Relaxed structures: Pbcn FeAl3Si2(001) on Fm-3m Cu(110)

3 cells of FeAl3Si2(001) on 12 of Cu(110), with [010] along [1-1-1]; the film is strained by +2.8% and −3.0% in the plane and +0.4% along its normal. The learned potential PET-MAD placed the film on the substrate, for up to three pairs of terminations. DFT then relaxed up to 6 Å on each side of the interface, with the rest of the substrate held and the rest of the film rigid, and the same atoms of each slab alone.

The interface (54 Al, 120 Cu, 18 Fe and 36 Si atoms), relaxed in r2SCAN+rVV10:
228
Lattice="5.0479 3.5694 0 -10.0957 14.2775 0 0 0 38.4" pbc="T T F"
Cu -1.258 1.783 6.725
Cu 1.266 1.783 6.725
Cu -3.782 5.352 6.725
Cu -1.258 5.352 6.725
Cu 1.266 5.352 6.725
Cu -6.306 8.921 6.725
Cu -3.782 8.921 6.725
Cu -1.258 8.921 6.725
Cu -8.83 12.491 6.725
Cu -6.306 12.491 6.725
Cu -3.782 12.491 6.725
Cu -6.306 16.06 6.725
Cu -2.52 3.568 7.86
Cu 0.004 3.568 7.86
Cu 2.528 3.568 7.86
Cu -5.044 7.137 7.86
Cu -2.52 7.137 7.86
Cu 0.004 7.137 7.86
Cu -7.568 10.706 7.86
Cu -5.044 10.706 7.86
Cu -2.52 10.706 7.86
Cu -10.092 14.276 7.86
Cu -7.568 14.276 7.86
Cu -5.044 14.276 7.86
Cu -1.257 1.785 9.158
Cu 1.267 1.785 9.158
Cu -3.781 5.354 9.158
Cu -1.257 5.354 9.158
Cu 1.267 5.354 9.158
Cu -6.305 8.924 9.158
Cu -3.781 8.924 9.158
Cu -1.257 8.924 9.158
Cu -8.829 12.493 9.158
Cu -6.305 12.493 9.158
Cu -3.781 12.493 9.158
Cu -6.305 16.062 9.158
Cu 0.001 0 10.393
Cu -2.523 3.569 10.393
Cu 0.001 3.569 10.393
Cu 2.525 3.569 10.393
Cu -5.046 7.139 10.393
Cu -2.523 7.139 10.393
Cu 0.001 7.139 10.393
Cu -7.57 10.708 10.393
Cu -5.046 10.708 10.393
Cu -2.523 10.708 10.393
Cu -7.57 14.277 10.393
Cu -5.046 14.277 10.393
Cu -1.262 1.785 11.631
Cu 1.262 1.785 11.631
Cu -3.786 5.354 11.631
Cu -1.262 5.354 11.631
Cu 1.262 5.354 11.631
Cu -6.31 8.923 11.631
Cu -3.786 8.924 11.631
Cu -1.262 8.924 11.631
Cu -8.834 12.493 11.631
Cu -6.31 12.493 11.631
Cu -3.786 12.493 11.631
Cu -6.31 16.062 11.631
Cu 0.004 7.146 12.833
Cu -2.496 3.595 12.877
Cu 0.039 3.623 12.931
Cu 2.552 3.604 12.855
Cu -2.55 7.138 12.865
Cu -2.555 10.696 12.923
Cu -0.04 10.703 12.924
Cu -5.044 14.241 12.918
Cu -2.524 14.245 12.91
Cu -10.084 14.278 12.866
Cu -7.562 14.257 12.894
Cu -5.086 10.679 12.954
Cu 1.296 1.817 14.066
Cu -1.189 1.867 14.127
Cu -1.202 5.418 14.118
Cu -1.347 8.882 14.126
Cu 1.238 8.917 14.088
Cu -6.294 16.044 14.113
Cu -3.783 16.04 14.133
Cu 1.336 5.434 14.177
Cu -3.869 8.893 14.168
Cu -3.822 12.425 14.187
Cu -6.306 12.467 14.233
Cu -1.313 12.408 14.289
Cu 2.563 3.619 15.272
Cu -2.662 7.033 15.342
Cu 0.05 7.213 15.269
Cu -10.084 14.275 15.299
Cu -2.369 3.733 15.369
Cu -2.566 14.245 15.377
Cu -7.541 14.268 15.38
Cu -0.125 10.52 15.492
Cu -2.615 10.582 15.52
Cu -5.041 14.289 15.477
Cu 0.105 3.762 15.588
Cu -5.192 10.643 15.581
Cu 1.205 1.751 16.434
Cu -1.278 1.828 16.561
Cu -1.389 8.58 16.634
Cu -3.961 8.754 16.613
Cu -3.862 12.432 16.649
Cu -8.818 12.575 16.648
Cu -6.296 16.127 16.584
Cu -1.114 5.688 16.675
Cu 1.371 5.795 16.74
Cu 1.267 8.75 16.733
Cu -6.315 12.628 16.919
Cu -1.343 12.171 17.038
Cu 2.135 3.525 17.619
Cu -0.043 0.104 17.833
Cu -2.488 14.213 17.753
Cu -7.629 14.621 17.927
Cu -2.709 7 18.018
Al -2.066 4.012 18.059
Cu -0.24 10.049 18.077
Cu -2.629 10.123 18.143
Cu -5.123 10.717 18.21
Cu -4.985 14.482 18.182
Cu 0.087 2.475 18.536
Al -0.023 7.344 18.487
Cu 0.237 4.866 18.649
Cu 2.841 5.351 18.845
Al -4.468 8.459 18.958
Al -3.32 12.287 18.967
Al -8.152 12.614 18.989
Al -6.512 16.434 19.039
Al -3.81 5.783 20.053
Al -1.953 8.419 20.086
Al 1.557 3.588 20.243
Al -7.041 10.566 20.243
Al -5.504 13.106 20.179
Al -0.408 0.824 20.292
Si -1.282 5.417 20.407
Si -1.436 10.973 20.425
Si -7.911 14.808 20.466
Si 1.876 6.362 20.572
Si -4.505 10.286 20.589
Si -4.817 15.636 20.739
Fe -0.89 3.161 21.235
Fe -0.033 7.332 21.25
Fe -4.253 7.988 21.324
Fe 3.364 2.468 21.426
Fe -3.317 12.097 21.372
Fe -7.631 12.662 21.392
Si -0.299 9.51 22.125
Si 1.066 2.1 22.213
Si 3.002 4.72 22.219
Si -2.292 6.938 22.166
Al 0.403 5.036 22.316
Si -5.64 11.698 22.29
Si -3.655 14.195 22.262
Al -2.842 4.478 22.394
Al -6.184 9.126 22.393
Al -2.824 9.786 22.415
Al -9.574 13.913 22.481
Al -6.314 14.505 22.479
Al -0.951 3.1 23.64
Al -0.098 7.26 23.64
Al 3.264 2.493 23.713
Al -4.298 7.864 23.668
Al -3.419 11.989 23.7
Al -7.702 12.593 23.713
Al 2.707 4.721 24.942
Al -0.658 9.481 24.942
Al -4.024 14.24 24.942
Al 0.971 1.854 24.952
Al -2.395 6.613 24.952
Al -5.76 11.372 24.952
Si 0.149 5.043 25.144
Si 2.101 7.656 25.127
Si -3.216 9.803 25.144
Si -1.264 12.415 25.127
Si -6.582 14.562 25.144
Si -4.629 17.174 25.127
Fe 3.204 2.47 26.029
Fe -0.999 3.065 26.028
Fe -0.161 7.229 26.029
Fe -4.364 7.824 26.028
Fe -3.526 11.988 26.029
Fe -7.729 12.584 26.028
Si 1.262 3.495 26.925
Si 4.354 4.445 26.916
Si -2.103 8.255 26.925
Si 0.989 9.204 26.916
Si -5.468 13.014 26.925
Si -2.376 13.963 26.916
Al -1.505 5.315 27.113
Al 1.816 6.023 27.106
Al -4.871 10.074 27.113
Al -1.549 10.782 27.106
Al -8.236 14.833 27.113
Al -4.914 15.541 27.106
Al 3.249 2.493 28.374
Al -0.938 3.088 28.371
Al -0.116 7.252 28.374
Al -4.304 7.847 28.371
Al -3.481 12.011 28.374
Al -7.669 12.606 28.371
Al -0.365 0.861 29.618
Al 1.352 3.8 29.623
Al -3.73 5.62 29.618
Al -2.013 8.559 29.623
Al -7.095 10.38 29.618
Al -5.379 13.318 29.623
Si -1.168 5.309 29.808
Si 1.91 6.317 29.804
Si -4.533 10.069 29.808
Si -1.456 11.076 29.804
Si -7.898 14.828 29.808
Si -4.821 15.835 29.804
Fe 3.33 2.6 30.699
Fe -0.831 3.132 30.696
Fe -0.035 7.359 30.699
Fe -4.197 7.891 30.696
Fe -3.401 12.119 30.699
Fe -7.562 12.65 30.696
Si 1.103 2.071 31.475
Si 2.979 4.781 31.475
Si -2.263 6.831 31.475
Si -0.386 9.54 31.475
Si -5.628 11.59 31.475
Si -3.751 14.3 31.475
Al -2.77 4.296 31.761
Al 0.423 5.144 31.763
Al -6.135 9.055 31.761
Al -2.943 9.903 31.763
Al -9.5 13.814 31.761
Al -6.308 14.662 31.763

The strained slab of Pbcn FeAl3Si2(001) alone (54 Al, 18 Fe and 36 Si atoms), relaxed in r2SCAN+rVV10:
108
Lattice="5.0479 3.5694 0 -10.0957 14.2775 0 0 0 25.92" pbc="T T F"
Al -1.378 3.441 6.515
Al 0.334 6.95 6.524
Al -4.466 8.249 6.521
Al -3.226 11.652 6.521
Al -7.918 12.92 6.515
Al -6.545 16.541 6.527
Al -0.419 0.996 7.742
Al 1.439 3.683 7.791
Al -3.748 5.76 7.772
Al -1.865 8.444 7.766
Al -7.15 10.476 7.765
Al -5.28 13.185 7.758
Si -1.208 5.416 8.094
Si -1.375 10.948 8.109
Si -7.986 14.915 8.096
Si -4.777 15.675 8.144
Si -4.633 10.155 8.18
Si 1.962 6.146 8.264
Fe 3.361 2.503 9.002
Fe -0.875 3.17 8.973
Fe 0.022 7.279 8.999
Fe -4.235 7.933 8.986
Fe -3.359 12.028 8.991
Fe -7.618 12.677 8.98
Si 1.084 2.147 9.831
Si 3.105 4.672 9.846
Si -2.262 6.93 9.825
Si -0.278 9.468 9.829
Si -5.653 11.691 9.837
Si -3.655 14.208 9.83
Al -2.826 4.411 10.038
Al 0.444 5.003 10.046
Al -6.22 9.109 10.026
Al -2.865 9.775 10.021
Al -9.579 13.88 10.005
Al -6.276 14.524 10.011
Al 3.297 2.459 11.317
Al -0.946 3.079 11.307
Al -0.066 7.244 11.314
Al -4.295 7.861 11.309
Al -3.446 11.988 11.312
Al -7.68 12.613 11.308
Al 0.977 1.836 12.58
Al 2.714 4.704 12.569
Al -2.388 6.595 12.58
Al -0.651 9.463 12.569
Al -5.753 11.354 12.58
Al -4.017 14.222 12.569
Si 0.156 5.025 12.772
Si 2.108 7.638 12.755
Si -3.21 9.785 12.772
Si -1.257 12.397 12.755
Si -6.575 14.544 12.772
Si -4.622 17.157 12.755
Fe 3.211 2.452 13.656
Fe -0.992 3.047 13.656
Fe -0.154 7.211 13.656
Fe -4.357 7.806 13.656
Fe -3.519 11.97 13.656
Fe -7.723 12.565 13.656
Si 4.361 4.427 14.544
Si 0.996 9.186 14.544
Si -2.369 13.945 14.544
Si 1.269 3.477 14.552
Si -2.096 8.237 14.552
Si -5.461 12.996 14.552
Al -1.498 5.297 14.74
Al 1.823 6.005 14.733
Al -4.864 10.056 14.74
Al -1.542 10.764 14.733
Al -8.229 14.815 14.74
Al -4.907 15.523 14.733
Al 3.256 2.475 16.001
Al -0.931 3.07 15.998
Al -0.109 7.234 16.001
Al -4.297 7.829 15.998
Al -3.474 11.993 16.001
Al -7.662 12.588 15.998
Al -0.358 0.843 17.245
Al -3.723 5.602 17.245
Al -7.088 10.361 17.245
Al 1.359 3.782 17.25
Al -2.006 8.541 17.25
Al -5.372 13.3 17.25
Si -1.161 5.291 17.435
Si 1.917 6.299 17.431
Si -4.526 10.05 17.435
Si -1.449 11.058 17.431
Si -7.891 14.81 17.435
Si -4.814 15.817 17.431
Fe 3.337 2.582 18.326
Fe -0.825 3.114 18.324
Fe -0.028 7.342 18.326
Fe -4.19 7.873 18.324
Fe -3.394 12.101 18.326
Fe -7.555 12.632 18.324
Si 1.11 2.053 19.103
Si 2.986 4.763 19.102
Si -2.256 6.813 19.103
Si -0.379 9.522 19.102
Si -5.621 11.572 19.103
Si -3.744 14.281 19.102
Al -2.763 4.278 19.389
Al 0.43 5.126 19.391
Al -6.128 9.037 19.389
Al -2.936 9.885 19.391
Al -9.493 13.796 19.389
Al -6.301 14.644 19.391

The interface (54 Al, 120 Cu, 18 Fe and 36 Si atoms), relaxed in r2SCAN+rVV10:
228
Lattice="5.0479 3.5694 0 -10.0957 14.2775 0 0 0 40.32" pbc="T T F"
Cu -1.258 1.783 7.179
Cu 1.266 1.783 7.179
Cu -3.782 5.352 7.179
Cu -1.258 5.352 7.179
Cu 1.266 5.352 7.179
Cu -6.306 8.921 7.179
Cu -3.782 8.921 7.179
Cu -1.258 8.921 7.179
Cu -8.83 12.491 7.179
Cu -6.306 12.491 7.179
Cu -3.782 12.491 7.179
Cu -6.306 16.06 7.179
Cu -2.52 3.568 8.314
Cu 0.004 3.568 8.314
Cu 2.528 3.568 8.314
Cu -5.044 7.137 8.314
Cu -2.52 7.137 8.314
Cu 0.004 7.137 8.314
Cu -7.568 10.706 8.314
Cu -5.044 10.706 8.314
Cu -2.52 10.706 8.314
Cu -10.092 14.276 8.314
Cu -7.568 14.276 8.314
Cu -5.044 14.276 8.314
Cu -1.257 1.785 9.611
Cu 1.267 1.785 9.611
Cu -3.781 5.354 9.611
Cu -1.257 5.354 9.611
Cu 1.267 5.354 9.611
Cu -6.305 8.924 9.611
Cu -3.781 8.924 9.611
Cu -1.257 8.924 9.611
Cu -8.829 12.493 9.611
Cu -6.305 12.493 9.611
Cu -3.781 12.493 9.611
Cu -6.305 16.062 9.611
Cu 0.001 0 10.846
Cu -2.523 3.569 10.846
Cu 0.001 3.569 10.846
Cu 2.525 3.569 10.846
Cu -5.046 7.139 10.846
Cu -2.523 7.139 10.846
Cu 0.001 7.139 10.846
Cu -7.57 10.708 10.846
Cu -5.046 10.708 10.846
Cu -2.523 10.708 10.846
Cu -7.57 14.277 10.846
Cu -5.046 14.277 10.846
Cu -1.262 1.785 12.085
Cu 1.262 1.785 12.085
Cu -3.786 5.354 12.085
Cu -1.262 5.354 12.085
Cu 1.262 5.354 12.085
Cu -6.31 8.923 12.085
Cu -3.786 8.924 12.085
Cu -1.262 8.924 12.085
Cu -8.834 12.493 12.085
Cu -6.31 12.493 12.085
Cu -3.786 12.493 12.085
Cu -6.31 16.062 12.085
Cu 0.006 7.144 13.325
Cu -2.51 7.156 13.322
Cu -2.509 10.755 13.343
Cu -0.004 3.543 13.356
Cu 2.504 3.531 13.355
Cu 2.513 7.126 13.357
Cu -5.03 7.179 13.354
Cu -7.563 10.717 13.36
Cu -5.044 10.75 13.359
Cu -7.597 14.249 13.357
Cu -5.057 14.273 13.356
Cu -5.074 17.805 13.359
Cu -3.756 8.997 14.545
Cu 1.206 1.7 14.626
Cu -1.255 5.339 14.551
Cu 1.249 5.314 14.634
Cu 3.75 5.312 14.584
Cu -3.765 5.395 14.588
Cu -6.268 8.992 14.634
Cu -1.236 8.997 14.557
Cu -6.319 12.521 14.63
Cu -3.772 12.536 14.614
Cu -6.354 15.973 14.626
Cu -3.811 16.023 14.617
Cu 0.027 7.178 15.748
Cu 2.457 3.45 15.83
Cu -2.481 7.208 15.776
Cu -0.018 3.504 15.876
Cu 2.487 7.122 15.86
Cu -5.002 7.234 15.88
Cu -7.546 10.732 15.909
Cu -5.056 10.813 15.899
Cu -2.463 10.849 15.852
Cu -7.638 14.208 15.909
Cu -5.027 14.241 15.94
Cu -5.148 17.721 15.877
Cu -3.72 9.077 16.936
Cu 3.705 5.266 17.03
Cu -1.269 5.373 16.958
Cu -1.261 9.055 17.005
Cu -3.77 5.487 17.081
Cu 1.147 1.561 17.183
Cu 1.218 5.317 17.22
Cu -3.711 12.509 17.194
Cu -6.367 12.577 17.229
Cu -6.37 15.836 17.212
Cu -3.835 16.047 17.186
Cu -6.212 8.954 17.272
Cu -0.042 7.3 18.113
Cu 2.407 3.324 18.217
Cu -2.553 7.305 18.282
Cu -0.058 3.461 18.427
Cu 2.4 7.256 18.37
Cu -2.587 14.318 18.384
Cu -2.488 10.678 18.517
Cu -5.066 10.935 18.461
Cu -5.151 17.62 18.49
Cu -5.007 14.168 18.577
Cu -7.589 14.158 18.799
Cu -0.157 9.858 19.045
Al -4.342 8.782 19.149
Al -1.148 5.453 19.288
Al 3.298 5.214 19.358
Al 0.961 1.72 19.777
Al -3.519 12.431 19.947
Al -6.523 11.453 20.347
Al 3.424 2.724 20.415
Al -3.221 6.583 20.533
Al -0.007 7.61 20.453
Si -9.104 13.121 20.503
Si 0.702 4.34 20.723
Si -2.51 9.261 20.709
Si -1.05 11.658 20.663
Si -5.997 14.074 20.686
Si -2.497 3.563 20.793
Fe -4.635 10.16 21.352
Fe -3.776 14.488 21.379
Fe -7.887 15.024 21.503
Fe 2.814 4.924 21.598
Fe -1.274 5.439 21.605
Fe -0.463 9.652 21.618
Si -0.125 0.463 22.178
Si -4.847 12.406 22.18
Si -1.893 13.368 22.229
Si 1.772 2.879 22.372
Si -1.611 7.637 22.442
Si -3.567 5.054 22.478
Al -7.503 12.75 22.496
Al -0.77 3.135 22.562
Al 0.908 6.084 22.602
Al -4.214 7.989 22.551
Al -2.516 10.899 22.622
Al -5.722 15.751 22.577
Al -4.83 10.188 23.761
Al -3.884 14.356 23.765
Al -8.093 14.926 23.811
Al 2.833 4.82 23.855
Al -1.34 5.376 23.875
Al -0.564 9.63 23.877
Al 1.453 2.88 25.101
Al 4.736 3.561 25.09
Al -1.912 7.639 25.101
Al 1.371 8.321 25.09
Al -5.277 12.398 25.101
Al -1.995 13.08 25.09
Si -1.112 3.202 25.276
Si 0.821 5.801 25.293
Si -4.478 7.961 25.276
Si -2.544 10.56 25.293
Si -7.843 12.72 25.276
Si -5.909 15.32 25.293
Fe 2.779 4.781 26.178
Fe -1.426 5.379 26.177
Fe -0.587 9.54 26.178
Fe -4.792 10.138 26.177
Fe -3.952 14.299 26.178
Fe -8.157 14.897 26.177
Si -0.024 1.637 27.065
Si 3.098 2.608 27.074
Si -3.389 6.397 27.065
Si -0.267 7.367 27.074
Si -6.754 11.156 27.065
Si -3.632 12.126 27.074
Al 0.526 4.151 27.262
Al 2.3 7.047 27.254
Al -2.839 8.911 27.262
Al -1.065 11.806 27.254
Al -6.205 13.67 27.262
Al -4.43 16.566 27.254
Al 2.826 4.822 28.54
Al -1.387 5.44 28.508
Al -0.539 9.581 28.54
Al -4.752 10.2 28.508
Al -3.904 14.34 28.54
Al -8.117 14.959 28.508
Al 0.095 1.935 29.815
Al 3.434 2.58 29.784
Al -3.27 6.694 29.815
Al 0.069 7.339 29.784
Al -6.635 11.453 29.815
Al -3.296 12.098 29.784
Si -2.422 3.495 30.011
Si 0.639 4.48 29.981
Si -5.787 8.254 30.011
Si -2.726 9.239 29.981
Si -9.152 13.014 30.011
Si -6.091 13.998 29.981
Fe -1.281 5.497 30.803
Fe -4.646 10.257 30.803
Fe -8.011 15.016 30.803
Fe 2.938 4.867 30.868
Fe -0.427 9.627 30.868
Fe -3.792 14.386 30.868
Si 1.742 2.98 31.652
Si 4.823 3.813 31.723
Si -1.623 7.739 31.652
Si 1.458 8.572 31.723
Si -4.988 12.498 31.652
Si -1.907 13.332 31.723
Al -0.861 3.232 32.012
Al 1.028 5.999 32.002
Al -4.227 7.991 32.012
Al -2.337 10.758 32.002
Al -7.592 12.751 32.012
Al -5.702 15.518 32.002
Al -1.55 5.67 33.219
Al -4.916 10.43 33.219
Al -8.281 15.189 33.219

The strained slab of Pbcn FeAl3Si2(001) alone (54 Al, 18 Fe and 36 Si atoms), relaxed in r2SCAN+rVV10:
108
Lattice="5.0479 3.5694 0 -10.0957 14.2775 0 0 0 28" pbc="T T F"
Al -0.833 4.292 6.884
Al 2.261 5.507 6.902
Al -4.567 9.864 6.96
Al 0.163 1.827 8.232
Al -3.259 6.612 8.247
Al -0.054 7.448 8.236
Al -3.421 12.253 8.216
Al 3.328 2.673 8.266
Al -6.623 11.385 8.252
Si -2.648 9.123 8.508
Si -0.863 11.789 8.45
Si -4.227 16.611 8.549
Si -6.081 13.886 8.561
Si 2.48 7.15 8.717
Si 0.734 4.365 8.753
Fe -1.278 5.443 9.31
Fe -0.478 9.643 9.339
Fe -3.849 14.419 9.336
Fe -8.021 14.974 9.344
Fe 2.896 4.912 9.363
Fe -4.663 10.226 9.39
Si -0.199 0.303 10.234
Si -1.624 7.633 10.226
Si -6.916 9.796 10.194
Si -4.957 12.387 10.231
Si 1.792 2.833 10.281
Si -3.6 5.112 10.263
Al -4.228 7.984 10.377
Al -2.465 10.841 10.385
Al -7.574 12.705 10.402
Al -5.807 15.587 10.416
Al -0.792 3.161 10.481
Al 0.887 6.149 10.508
Al 2.814 4.816 11.695
Al -1.407 5.407 11.68
Al -0.573 9.621 11.685
Al -4.737 10.168 11.689
Al -3.893 14.33 11.675
Al -8.098 14.901 11.689
Al 4.733 3.559 12.941
Al 1.368 8.318 12.941
Al -1.998 13.077 12.941
Al 1.45 2.878 12.952
Al -1.915 7.637 12.952
Al -5.28 12.396 12.952
Si -1.115 3.2 13.127
Si 0.818 5.799 13.144
Si -4.481 7.959 13.127
Si -2.547 10.558 13.144
Si -7.846 12.718 13.127
Si -5.912 15.317 13.144
Fe 2.775 4.779 14.028
Fe -1.429 5.376 14.028
Fe -0.59 9.538 14.028
Fe -4.795 10.136 14.028
Fe -3.955 14.297 14.028
Fe -8.16 14.895 14.028
Si -0.027 1.635 14.916
Si 3.095 2.606 14.925
Si -3.392 6.394 14.916
Si -0.27 7.365 14.925
Si -6.757 11.153 14.916
Si -3.635 12.124 14.925
Al 0.523 4.149 15.113
Al 2.297 7.045 15.105
Al -2.842 8.908 15.113
Al -1.068 11.804 15.105
Al -6.208 13.667 15.113
Al -4.433 16.563 15.105
Al 2.823 4.82 16.39
Al -1.39 5.438 16.359
Al -0.542 9.579 16.39
Al -4.755 10.197 16.359
Al -3.907 14.338 16.39
Al -8.121 14.957 16.359
Al 3.431 2.578 17.635
Al 0.066 7.337 17.635
Al -3.299 12.096 17.635
Al 0.092 1.933 17.666
Al -3.273 6.692 17.666
Al -6.638 11.451 17.666
Si 0.636 4.478 17.832
Si -2.729 9.237 17.832
Si -6.094 13.996 17.832
Si -2.425 3.493 17.862
Si -5.79 8.252 17.862
Si -9.155 13.011 17.862
Fe 2.935 4.865 18.719
Fe -1.284 5.495 18.654
Fe -0.43 9.624 18.719
Fe -4.649 10.254 18.654
Fe -3.795 14.383 18.719
Fe -8.015 15.014 18.654
Si 1.739 2.977 19.503
Si -1.626 7.736 19.503
Si -4.991 12.496 19.503
Si 4.82 3.811 19.574
Si 1.455 8.57 19.574
Si -1.911 13.329 19.574
Al -0.864 3.23 19.863
Al 1.025 5.997 19.853
Al -4.23 7.989 19.863
Al -2.34 10.756 19.853
Al -7.595 12.748 19.863
Al -5.705 15.515 19.853
Al -1.554 5.668 21.07
Al -4.919 10.427 21.07
Al -8.284 15.186 21.07

The interface (54 Al, 120 Cu, 18 Fe and 36 Si atoms), relaxed in r2SCAN+rVV10:
228
Lattice="5.0479 3.5694 0 -10.0957 14.2775 0 0 0 40.32" pbc="T T F"
Cu -1.258 1.783 7.379
Cu 1.266 1.783 7.379
Cu -3.782 5.352 7.379
Cu -1.258 5.352 7.379
Cu 1.266 5.352 7.379
Cu -6.306 8.921 7.379
Cu -3.782 8.921 7.379
Cu -1.258 8.921 7.379
Cu -8.83 12.491 7.379
Cu -6.306 12.491 7.379
Cu -3.782 12.491 7.379
Cu -6.306 16.06 7.379
Cu -2.52 3.568 8.514
Cu 0.004 3.568 8.514
Cu 2.528 3.568 8.514
Cu -5.044 7.137 8.514
Cu -2.52 7.137 8.514
Cu 0.004 7.137 8.514
Cu -7.568 10.706 8.514
Cu -5.044 10.706 8.514
Cu -2.52 10.706 8.514
Cu -10.092 14.276 8.514
Cu -7.568 14.276 8.514
Cu -5.044 14.276 8.514
Cu -1.257 1.785 9.811
Cu 1.267 1.785 9.811
Cu -3.781 5.354 9.811
Cu -1.257 5.354 9.811
Cu 1.267 5.354 9.811
Cu -6.305 8.924 9.811
Cu -3.781 8.924 9.811
Cu -1.257 8.924 9.811
Cu -8.829 12.493 9.811
Cu -6.305 12.493 9.811
Cu -3.781 12.493 9.811
Cu -6.305 16.062 9.811
Cu 0.001 0 11.046
Cu -2.523 3.569 11.046
Cu 0.001 3.569 11.046
Cu 2.525 3.569 11.046
Cu -5.046 7.139 11.046
Cu -2.523 7.139 11.046
Cu 0.001 7.139 11.046
Cu -7.57 10.708 11.046
Cu -5.046 10.708 11.046
Cu -2.523 10.708 11.046
Cu -7.57 14.277 11.046
Cu -5.046 14.277 11.046
Cu -1.262 1.785 12.284
Cu 1.262 1.785 12.284
Cu -3.786 5.354 12.284
Cu -1.262 5.354 12.284
Cu 1.262 5.354 12.284
Cu -6.31 8.923 12.284
Cu -3.786 8.924 12.284
Cu -1.262 8.924 12.284
Cu -8.834 12.493 12.284
Cu -6.31 12.493 12.284
Cu -3.786 12.493 12.284
Cu -6.31 16.062 12.284
Cu -0.039 3.565 13.536
Cu 2.503 3.557 13.507
Cu 2.485 7.13 13.514
Cu -10.085 14.278 13.509
Cu -7.539 14.302 13.522
Cu -5.009 14.3 13.531
Cu -2.541 7.136 13.579
Cu -0.025 7.108 13.606
Cu -7.534 10.746 13.588
Cu -5.023 10.717 13.557
Cu -2.512 10.697 13.595
Cu -0.014 10.709 13.574
Cu 1.233 1.788 14.718
Cu 3.722 5.302 14.72
Cu -6.252 16.106 14.738
Cu -1.323 5.319 14.831
Cu 1.201 5.273 14.82
Cu 1.207 8.905 14.787
Cu -6.295 8.963 14.839
Cu -3.724 12.549 14.779
Cu -8.748 12.575 14.787
Cu -6.243 12.568 14.808
Cu -3.785 8.91 14.854
Cu -1.275 8.874 14.877
Cu 2.412 7.076 15.933
Cu 0.022 0.053 15.998
Cu -0.185 3.461 16.02
Cu 2.496 3.467 15.983
Cu -4.985 10.792 16.028
Cu -7.47 14.42 16
Cu -4.909 14.422 15.99
Cu -2.557 7.048 16.123
Cu -2.505 10.715 16.126
Cu -0.038 10.698 16.091
Cu -0.079 6.971 16.209
Cu -7.454 10.876 16.19
Cu 1.198 1.847 17.185
Cu 3.597 5.211 17.193
Cu 1.138 8.822 17.249
Cu -3.665 12.623 17.217
Cu -8.666 12.764 17.313
Cu -6.132 16.147 17.293
Cu 1.039 4.961 17.354
Cu -3.769 8.877 17.387
Cu -1.359 8.855 17.442
Cu -6.218 9.027 17.353
Cu -6.136 12.806 17.362
Cu -1.408 5.122 17.582
Cu 2.127 6.834 18.228
Cu -4.85 10.771 18.409
Cu -4.609 14.47 18.444
Cu -7.569 14.66 18.522
Cu -0.014 0.234 18.605
Cu 2.501 3.356 18.62
Cu -2.703 7.001 18.589
Cu -0.023 10.515 18.57
Cu -2.476 11.055 18.606
Cu -0.241 3.061 18.736
Cu -0.171 7.065 18.744
Cu -7.208 11.166 18.766
Al 0.925 4.903 19.884
Al -2.545 9.164 19.944
Al -8.89 12.91 19.915
Al -5.776 8.689 19.992
Si 1.523 1.67 20.224
Al -6.02 13.871 20.174
Al -2.108 3.842 20.265
Si 3.528 4.318 20.428
Si 0.218 8.971 20.351
Si -3.37 13.663 20.432
Si -1.661 6.363 20.507
Si -5.195 11.152 20.581
Fe -6.319 16.314 21.103
Fe 0.536 6.864 21.249
Fe -3.722 7.348 21.153
Fe -2.958 11.548 21.206
Fe -0.33 2.581 21.261
Fe -7.128 12.052 21.322
Si -0.961 10.546 21.947
Si -4.038 9.505 22.005
Si -0.518 4.783 22.075
Si 2.425 5.757 22.096
Si -7.487 14.297 22.099
Si -4.373 15.297 22.072
Al 0.153 0.293 22.194
Al 1.839 3.241 22.199
Al -3.211 5.126 22.3
Al -1.503 8.088 22.299
Al -6.665 9.812 22.304
Al -4.918 12.816 22.404
Al -0.411 2.494 23.542
Al 0.376 6.762 23.547
Al -3.845 7.321 23.501
Al -2.989 11.434 23.523
Al -6.38 16.258 23.49
Al -7.226 12.042 23.575
Al -0.981 4.753 24.78
Al 2.293 5.462 24.784
Al -4.363 9.511 24.794
Al -1.065 10.219 24.78
Al -7.703 14.293 24.797
Al -4.483 14.995 24.793
Si -0.193 0.329 24.979
Si 1.741 2.929 24.996
Si -3.559 5.088 24.979
Si -1.625 7.688 24.996
Si -6.924 9.848 24.979
Si -4.99 12.447 24.996
Fe -0.507 2.506 25.88
Fe 0.332 6.668 25.881
Fe -3.873 7.265 25.88
Fe -3.033 11.427 25.881
Fe -7.238 12.024 25.88
Fe -6.398 16.186 25.881
Si -2.47 3.524 26.768
Si 0.652 4.495 26.777
Si -5.835 8.283 26.768
Si -2.713 9.254 26.777
Si -9.2 13.042 26.768
Si -6.078 14.013 26.777
Al 1.445 1.279 26.965
Al 3.22 4.174 26.957
Al -1.92 6.038 26.965
Al -0.146 8.934 26.957
Al -5.285 10.797 26.965
Al -3.511 13.693 26.957
Al -0.469 2.572 28.222
Al 0.384 6.692 28.226
Al -3.834 7.332 28.222
Al -2.982 11.451 28.226
Al -7.199 12.091 28.222
Al -6.347 16.21 28.226
Al -2.376 3.866 29.484
Al 1.001 4.467 29.489
Al -5.741 8.625 29.484
Al -2.364 9.226 29.489
Al -9.107 13.384 29.484
Al -5.73 13.985 29.489
Si 1.565 1.647 29.692
Si 3.578 4.164 29.694
Si -1.8 6.406 29.692
Si 0.213 8.923 29.694
Si -5.165 11.165 29.692
Si -3.152 13.683 29.694
Fe -0.375 2.643 30.558
Fe 0.504 6.755 30.558
Fe -3.74 7.403 30.558
Fe -2.861 11.514 30.558
Fe -7.106 12.162 30.558
Fe -6.227 16.274 30.558
Si -0.744 4.85 31.317
Si 2.462 5.678 31.343
Si -4.109 9.609 31.317
Si -0.903 10.438 31.343
Si -7.474 14.368 31.317
Si -4.269 15.197 31.343
Al 0.058 0.43 31.763
Al 1.925 3.147 31.764
Al -3.307 5.189 31.763
Al -1.44 7.906 31.764
Al -6.673 9.948 31.763
Al -4.805 12.665 31.764
Al -0.712 2.939 33.01
Al 0.639 6.33 33.006
Al -4.077 7.698 33.01
Al -2.726 11.089 33.006
Al -7.442 12.458 33.01
Al -6.091 15.848 33.006
